Relaxed structures: amorphous Si74B15La11 oxynitride with 60% N

A learned potential made each cell by melting and quenching, and DFT then relaxed it at 0 K.

A cell of the glass, with its volume free (B6La5N35O24Si30), relaxed in r2SCAN+rVV10:
100
Lattice="10.6329 0 0 0 10.6329 0 0 0 10.6329" pbc="T T T"
B 0.159 7.059 0.056
O 2.831 8.863 0.24
O 0.154 2.426 0.266
O 5.902 1.619 0.415
Si 5.508 5.859 0.615
O 8.219 9.132 0.59
N 3.788 6.245 0.757
Si 9.858 9.577 0.897
O 7.742 3.347 0.963
Si 5.434 0.164 1.062
N 0.039 8.044 1.122
N 5.105 4.225 1.162
Si 3.396 4.618 1.196
Si 2.69 10.295 1.162
Si 6.215 2.949 1.364
La 9.821 4.16 1.602
O 6.326 6.658 1.805
N 4.053 0.022 2.064
O 1.388 10.112 2.132
Si 7.797 9.506 2.16
N 9.211 10.495 2.311
N 6.418 10.366 2.411
O 2.554 4.563 2.656
Si 0.628 7.641 2.679
O 6.168 2.374 2.868
N 0.063 6.058 3.038
N 2.255 7.222 3.238
Si 6.329 7.342 3.336
N 7.833 8.249 3.349
Si 5.027 10.076 3.408
Si 1.694 5.613 3.616
N 4.944 8.351 3.632
N 0.142 3.284 3.655
N 0.011 8.729 3.804
Si 1.116 10.024 3.773
Si 9.287 0.614 3.9
O 2.718 1.601 4.046
N 8.35 2.046 4.029
B 6.952 2.575 3.972
N 0.325 0.794 4.333
Si 3.336 8.092 4.278
Si 1.258 2.257 4.372
N 8.757 4.836 4.426
O 6.399 6.221 4.513
Si 9.09 8.571 4.524
N 2.605 9.678 4.478
Si 9.383 3.267 4.685
Si 10.077 5.91 4.701
N 4.723 0.269 4.897
B 3.186 0.469 4.859
N 6.496 3.472 4.979
Si 7.202 4.981 5.191
N 1.053 5.393 5.247
N 8.874 10.139 5.269
N 9.321 7.217 5.539
O 3.533 7.15 5.604
N 1.545 3.031 5.959
O 9.388 3.171 6.349
B 1.443 4.44 6.315
N 2.907 0.736 6.499
Si 4.433 10.554 6.588
La 5.384 2.913 6.938
N 7.427 5.055 6.939
Si 9.526 10.454 6.88
Si 1.672 1.755 7.067
O 0.274 0.767 7.231
Si 9.259 7.519 7.243
Si 3.69 7.574 7.204
O 5.207 6.277 7.327
O 1.897 7.796 7.365
O 10.07 8.983 7.41
N 4.373 9.088 7.374
O 5.52 0.747 7.481
Si 8.449 3.804 7.565
N 1.795 4.953 7.661
N 7.714 7.625 7.886
O 8.439 0.273 7.968
Si 6.769 6.267 8.003
O 7.391 2.684 8.103
N 10.183 6.367 8.053
Si 1.253 6.51 8.168
N 1.958 2.422 8.607
O 4.21 4.382 8.6
La 6.524 9.537 8.644
B 4.689 5.837 8.707
N 3.643 6.875 8.844
La 1.651 9.844 8.777
Si 2.619 4 8.856
N 9.281 4.168 8.999
B 9.725 5.47 9.145
N 5.985 5.958 9.567
La 8.73 1.76 9.84
N 1.334 6.979 9.875
O 10.337 10.329 10.198
Si 1.693 2.228 10.356
Si 2.973 7.299 10.357
O 9.837 6.057 10.478
O 5.452 9.729 10.529
N 2.41 0.754 10.586
N 2.424 3.846 10.608

A cell of the glass, with its volume free (B6La4N36O23Si31), relaxed in r2SCAN+rVV10:
100
Lattice="10.7341 0 0 0 10.7341 0 0 0 10.7341" pbc="T T T"
N 0.995 8.178 0.053
N 8.815 8.721 0.071
N 8.383 0.355 0.161
N 1.981 1.818 0.19
N 8.862 3.09 0.155
La 3.062 4.848 0.181
La 9.082 5.376 0.205
O 4.89 6.404 0.203
B 7.717 9.747 0.268
N 6.386 9.297 0.44
Si 3.632 1.825 0.481
O 3.593 9.156 1.006
N 10.698 10.568 0.974
B 9.439 0.505 1.149
Si 1.104 1 1.272
Si 2.225 8.24 1.289
N 6.611 2.127 1.412
O 7.089 5.786 1.579
O 2.667 6.729 1.62
Si 8.243 2.653 1.68
N 9.366 1.456 2.202
O 10.205 5.53 2.232
La 5.724 7.633 2.215
N 3.93 1.949 2.29
O 2.382 4.123 2.557
Si 5.513 2.375 2.723
O 1.518 8.718 2.69
N 1.421 1.324 2.854
N 8.406 3.903 2.873
Si 6.995 4.857 2.889
O 5.616 3.992 2.996
O 7.809 8.166 2.954
Si 2.574 2.629 3.079
B 9.753 4.573 3.141
La 1.5 6.051 3.602
Si 9.345 0.721 3.737
N 10.04 9.867 3.729
N 7.768 0.067 3.915
Si 8.448 9.202 3.938
Si 0.827 9.235 4.114
B 1.671 0.986 4.222
O 5.801 1.731 4.22
N 10.594 4.34 4.246
O 6.755 5.858 4.169
O 4.204 7.675 4.161
O 9.981 1.722 4.824
N 1.961 2.345 4.837
N 1.822 10.458 4.822
Si 6.462 0.427 4.931
O 5.396 9.899 4.984
Si 0.235 3 5.106
N 0.795 7.914 5.153
Si 4.746 8.473 5.43
O 8.25 8.808 5.511
Si 6.252 5.826 5.706
N 4.951 4.815 6.107
O 2.435 6.111 6.165
O 3.59 1.083 6.348
N 5.85 7.446 6.276
Si 1.78 7.632 6.412
Si 2.595 10.546 6.385
N 7.186 0.518 6.537
N 3.3 8.827 6.577
Si 2.255 2.25 6.741
B 4.712 3.509 6.717
Si 8.318 9.92 6.717
N 0.555 3.104 6.778
N 7.611 5.748 6.784
O 9.815 10.508 6.819
N 8.256 3.186 6.925
O 5.604 2.57 6.975
Si 3.573 5.292 7.043
N 3.303 3.576 7.221
B 8.311 4.613 7.3
Si 7.046 2.024 7.406
Si 7.137 7.321 7.409
N 1.554 0.69 7.465
Si 9.862 3.11 7.697
N 7.953 8.771 7.918
Si 10.715 0.382 8.04
N 1.655 7.774 8.129
O 9.405 4.661 8.237
Si 3.385 8.029 8.24
N 4.045 6.386 8.329
N 9.862 1.729 8.719
O 9.828 7.156 9.12
O 10.656 9.911 9.111
N 7.011 1.899 9.152
N 6.973 6.909 9.154
N 4.524 8.637 9.315
Si 0.741 7.089 9.429
Si 8.379 7.992 9.353
Si 5.28 7.007 9.523
Si 8.566 1.752 9.883
O 1.032 5.588 9.88
N 4.691 0.643 10.548
Si 5.856 1.992 10.471
N 4.563 3.116 10.52
Si 10.473 9.327 10.601
Si 4.826 9.716 10.665

A cell of the glass, with its volume free (B6La5N35O24Si30), relaxed in r2SCAN+rVV10:
100
Lattice="10.6614 0 0 0 10.6614 0 0 0 10.6614" pbc="T T T"
O 2.089 2.991 0.12
O 5.92 4.667 0.169
Si 8.423 7.392 0.194
O 4.63 2.265 0.258
O 2.401 7.055 0.294
O 6.709 7.613 0.302
N 10.064 4.399 0.453
B 6.919 0.197 1.001
Si 3.306 2.658 1.113
O 0.1 1.199 1.462
N 9.308 6.9 1.543
O 5.611 10.481 1.452
Si 2.709 7.759 1.711
Si 5.573 4.538 1.786
O 4.356 7.874 1.783
N 2.063 9.286 1.807
N 8.005 0.3 1.877
Si 9.715 5.304 1.858
N 3.806 4.115 1.995
La 10.111 9.266 2.021
N 2.795 1.472 2.223
O 6.517 3.254 2.302
N 6.162 5.89 2.466
Si 1.086 1.795 2.589
N 1.227 3.501 2.635
Si 2.565 10.512 2.848
Si 2.391 4.712 2.9
N 0.523 4.845 2.884
O 2.55 6.534 2.875
Si 5.462 7.269 2.915
Si 5.554 10.081 3.06
O 6.304 8.641 3.235
N 8.904 4.64 3.296
Si 8.043 0.704 3.528
Si 7.498 3.623 3.589
O 3.987 10.128 3.558
N 1.187 0.531 3.812
O 0.444 8.277 3.866
B 10.174 4.472 3.955
N 6.363 0.53 4.084
N 8.484 2.247 4.108
O 9.271 10.379 4.17
N 4.625 7.073 4.441
Si 3.046 6.503 4.55
La 4.331 2.498 4.577
N 2.712 4.82 4.579
N 6.327 3.931 4.8
Si 0.031 0.052 5.032
N 10.624 3.793 5.133
B 1.024 8.355 5.054
B 6.068 0.369 5.526
N 1.993 7.343 5.534
Si 9.391 2.612 5.555
Si 1.603 4.121 5.76
Si 5.482 6.97 5.905
O 10.2 1.27 6.025
N 7.098 6.342 6.04
N 0.757 9.47 5.965
N 4.81 0.63 6.101
N 2.564 2.802 6.196
Si 7.061 4.545 6.156
O 7.168 10.575 6.257
N 9.766 6.347 6.629
O 5.657 8.423 6.595
N 8.288 3.322 6.678
O 4.439 5.955 6.708
B 1.652 6.779 6.806
Si 8.379 7.092 6.864
N 1.393 5.352 7.024
Si 6.728 9.419 7.305
B 10.604 5.591 7.39
Si 4.222 0.12 7.619
N 8.214 8.596 7.648
Si 1.426 9.276 7.569
N 6.344 4.406 7.719
Si 2.702 2.699 7.847
O 1.38 7.611 7.883
N 3.03 9.618 7.944
Si 4.882 5.201 8.111
Si 7.395 3.144 8.158
N 3.677 1.46 8.515
O 1.206 2.881 8.454
O 0.153 9.918 8.491
N 5.792 10.113 8.591
N 3.851 3.922 8.657
O 10.33 5.144 8.679
Si 9.242 9.466 8.842
O 8.454 0.305 8.94
N 6.376 2.046 8.952
N 5.081 6.499 9.184
Si 4.75 2.51 9.31
O 8.558 3.341 9.309
Si 6.885 0.502 9.575
N 8.035 6.046 9.745
Si 9.156 4.8 9.78
La 1.794 5.097 9.801
La 4.306 8.585 9.946
La 10.552 1.906 10.005
Si 6.367 6.136 10.22
N 9.198 8.764 10.321

A cell of the glass, with its volume free (B6La4N34O22Si29), relaxed in r2SCAN+rVV10:
95
Lattice="10.3772 0 0 0 10.3772 0 0 0 10.3772" pbc="T T T"
N 6.233 8.221 0.083
O 8.647 3.399 0.327
O 1.008 3.511 0.268
N 10.022 5.763 0.263
Si 4.799 1.797 0.441
Si 8.396 5.017 0.442
O 8.853 8.147 0.372
N 3.597 8.737 0.442
O 0.917 0.439 0.612
O 1.067 8.074 0.692
Si 4.199 4.705 0.842
O 3.169 1.444 0.979
Si 10.084 7.272 1.012
Si 2.437 8.434 1.621
O 5.582 4.335 1.666
Si 1.935 0.806 1.816
N 2.828 4.583 1.834
La 7.164 9.965 1.777
N 5.514 1.369 1.944
Si 1.344 3.631 1.914
N 8.051 5.166 2.144
N 1.152 2.088 2.649
O 9.768 7.208 2.582
O 9.016 0.621 2.673
N 2.225 9.747 2.761
Si 6.627 4.49 2.896
N 0.613 4.905 2.852
N 2.529 7.299 2.936
Si 9.464 5.651 3.038
Si 2.221 5.612 3.073
Si 10.141 1.436 3.49
Si 5.519 1.88 3.566
N 6.918 2.984 3.731
N 5.487 5.186 4.052
Si 2.267 8.612 4.148
O 9.54 2.785 4.236
B 4.306 4.319 4.206
N 4.318 2.902 4.423
N 3.042 5.006 4.425
O 8.771 5.764 4.448
N 5.654 0.38 4.465
O 5.766 7.841 4.625
N 0.195 0.476 4.874
Si 8.081 2.877 4.956
N 0.837 8.298 5.067
Si 5.397 6.347 5.263
B 6.798 7.874 5.537
N 3.431 8.847 5.475
B 0.284 9.523 5.465
B 2.806 5.7 5.621
Si 4.319 10.295 5.594
O 3.136 1.021 5.745
Si 6.742 0.178 5.819
N 7.976 1.356 5.829
N 7.558 9.005 5.84
Si 3.586 2.577 6.027
Si 8.495 5.808 6.021
N 1.393 5.855 6.017
Si 9.586 0.855 6.206
N 6.898 6.525 6.194
N 8.353 4.071 6.252
N 3.971 6.324 6.306
B 0.786 7.217 6.276
N 2.324 3.42 6.747
N 9.599 6.979 6.658
N 9.921 9.673 6.83
N 5.435 0.113 6.95
Si 8.756 8.426 6.947
Si 3.3 7.863 7.006
O 10.086 1.936 7.321
Si 1.417 4.708 7.271
O 1.685 7.793 7.348
N 4.63 2.454 7.469
Si 9.15 3.303 7.55
B 5 1.133 7.933
N 10.323 4.303 8.186
O 7.904 2.764 8.415
N 4.167 8.299 8.413
O 8.122 8.389 8.444
La 5.667 4.502 8.502
O 2.188 10.232 8.716
O 2.001 5.22 8.832
La 2.384 2.19 8.899
N 4.597 0.737 9.34
Si 3.588 9.664 9.324
La 10.295 9.779 9.396
N 7.524 5.811 9.62
Si 0.637 4.811 9.666
Si 7.556 7.519 9.756
Si 7.81 2.217 9.959
Si 4.708 7.6 10.022
O 6.242 2.499 10.118
N 4.474 5.944 10.148
O 8.297 0.718 10.192
O 4.102 3.346 10.246

A cell of the glass, with its volume free (B6La5N35O24Si30), relaxed in r2SCAN+rVV10:
100
Lattice="10.862 0 0 0 10.862 0 0 0 10.862" pbc="T T T"
Si 0.984 1.299 0.181
Si 10.252 7.864 0.292
La 6.398 3.739 0.439
N 8.832 4.139 0.45
N 0.499 2.732 0.943
N 8.946 6.923 0.915
Si 3.138 10.035 0.878
N 4.802 10.487 0.921
N 6.242 7.954 1.049
O 9.547 9.373 1.043
N 0.983 7.979 1.055
N 1.873 0.235 1.262
Si 9.919 3.458 1.595
Si 7.564 7.176 1.785
N 3.469 8.792 2.046
Si 5.213 9.117 1.972
O 7.017 5.563 2.25
O 9.021 2.368 2.525
Si 1.312 2.912 2.464
Si 1.916 8.199 2.517
N 2.916 2.855 2.757
N 0.122 4.174 2.928
Si 1.608 0.132 2.981
N 0.585 1.417 3.316
O 2.298 6.789 3.255
N 7.791 7.576 3.423
N 5.87 9.343 3.53
N 1.254 9.419 3.535
O 3.066 0.555 3.723
Si 9.851 1.65 3.781
Si 7.089 6.024 3.841
B 3.145 2.002 3.856
B 6.964 8.659 4.104
O 5.575 6.326 4.333
O 9.091 0.36 4.4
La 9.971 8.796 4.563
Si 0.228 4.133 4.659
O 7.847 5.008 4.806
Si 2.074 6.367 4.804
O 10.074 2.791 4.987
N 1.942 4.627 5.023
N 3.353 2.494 5.195
La 3.702 9.51 5.2
B 3.19 3.918 5.31
N 0.709 7.198 5.324
N 7.561 8.782 5.434
Si 4.915 6.117 5.802
N 3.379 6.925 5.848
N 10.255 4.947 5.934
N 4.418 4.509 5.968
Si 8.665 4.371 6.089
La 7.667 0.144 6.255
O 7.784 2.96 6.292
Si 0.025 6.388 6.625
Si 3.791 1.707 6.67
N 3.043 0.247 6.759
O 5.565 1.702 6.758
Si 6.736 8.251 6.828
N 5.539 9.423 6.937
N 6.184 6.587 6.956
O 9.663 7.322 7.139
O 9.887 9.905 7.06
Si 6.668 2.684 7.48
O 8.335 5.034 7.569
Si 2.822 6.988 7.579
Si 4.349 4.282 7.651
N 1.176 6.361 7.891
N 3.092 8.619 7.896
N 3.517 2.853 7.959
Si 9.407 8.657 8.032
O 7.775 8.6 8.073
Si 6.923 5.548 8.167
La 1.451 10.422 8.238
N 5.997 4.048 8.262
N 3.794 5.729 8.328
O 7.615 1.65 8.371
Si 4.609 9.281 8.355
O 4.777 10.73 9.173
B 0.853 6.334 9.31
O 5.3 8.154 9.378
B 7.552 1.018 9.635
N 1.87 1.468 9.636
Si 3.075 2.59 9.595
N 10.142 8.848 9.577
O 8.219 10.691 9.704
N 7.225 6.063 9.816
Si 3.363 5.624 9.971
N 10.476 6.277 10.005
N 2.101 6.717 10.098
O 2.923 4.096 10.264
Si 5.901 7.129 10.439
O 10.489 0.586 10.465
Si 5.23 0.689 10.542
O 2.612 9.115 10.45
Si 9.528 10.174 10.503
N 6.721 1.489 10.645
O 4.332 2.082 10.553
Si 9.002 5.675 10.604
O 4.744 5.954 10.83
B 1.953 7.928 10.837

A cell of the glass, with its volume free (B6La4N36O23Si31), relaxed in r2SCAN+rVV10:
100
Lattice="11.1735 0 0 0 11.1735 0 0 0 11.1735" pbc="T T T"
O 3.46 7.766 0.052
O 11.161 8.435 0.125
O 8.668 9.378 0.053
Si 10.278 9.813 0.059
N 1.276 6.07 0.221
O 10.809 1.786 0.273
N 2.663 3.451 0.491
N 6.366 10.001 0.507
N 4.48 1.294 0.576
Si 2.606 1.7 0.75
Si 0.051 7.047 0.976
B 4.092 7.092 1.035
Si 9.305 4.766 1.063
N 9.548 6.474 1.14
Si 1.4 4.528 1.162
N 4.074 5.666 1.24
La 7.166 7.742 1.185
Si 5.285 11.002 1.297
N 10.913 4.118 1.422
N 10.598 10.647 1.572
Si 11.152 1.099 1.705
O 3.968 10.233 1.794
O 1.595 1.455 2.039
N 4.811 7.685 2.168
O 6.019 0.408 2.648
N 8.649 4.148 2.552
O 2.325 8.623 2.622
O 9.127 8.67 2.593
O 1.939 4.542 2.71
N 0.174 7.15 2.745
Si 4.776 6.03 2.832
Si 3.904 9.009 2.847
N 10.186 1.784 2.941
La 5.449 2.657 2.85
Si 10.197 3.481 2.88
Si 9.612 7.077 2.871
N 6.166 5.168 2.966
Si 10.051 9.927 3.024
Si 7.688 5.127 3.708
Si 1.144 8.257 3.658
B 2.389 5.122 3.838
N 8.427 6.604 3.878
O 0.09 9.465 3.97
O 9.049 10.787 3.999
N 3.601 5.888 4.057
Si 9.274 1.218 4.31
O 4.002 1.961 4.322
O 10.718 4.015 4.302
N 4.482 9.225 4.424
N 7.565 1.673 4.466
B 7.508 2.944 4.846
La 6.423 10.534 4.921
N 1.669 5.171 5.106
N 1.98 7.974 5.129
N 7.538 4.202 5.203
N 2.421 10.886 5.185
Si 2.926 1.26 5.374
Si 0.713 3.818 5.379
Si 3.037 9.383 5.425
Si 2.71 6.469 5.487
O 9.977 1.733 5.624
N 1.693 2.447 5.745
N 3.844 1.138 6.932
O 0.017 3.75 6.941
N 3.245 6.503 7.136
N 3.388 9.082 7.127
La 8.929 2.921 7.263
Si 1.304 2.737 7.39
N 5.843 10.47 7.359
N 8.314 0.611 7.539
N 4.779 4.015 7.587
Si 4.174 10.553 7.59
B 2.978 7.847 7.79
Si 4.6 2.284 7.893
O 2.253 3.933 7.967
B 6.027 4.418 7.999
Si 3.392 5.057 8.087
Si 6.839 0.261 8.33
N 1.184 1.496 8.511
N 7.15 4.606 8.622
N 5.924 1.691 8.86
Si 9.157 0.354 9.022
O 2.266 7.754 8.994
O 3.581 10.839 9.092
O 9.926 1.854 9.175
Si 2.578 0.907 9.297
O 3.673 2.27 9.381
N 3.485 5.466 9.756
N 10.511 10.771 9.84
N 7.688 11.072 9.811
Si 0.166 1.16 10
Si 6.942 4.756 10.332
Si 2.509 6.799 10.302
Si 5.135 2.119 10.359
N 1.826 0.766 10.761
O 6.625 6.243 10.803
N 5.519 3.724 10.854
B 7.521 10.221 10.923
O 8.38 4.262 10.984
Si 3.972 4.538 11.15
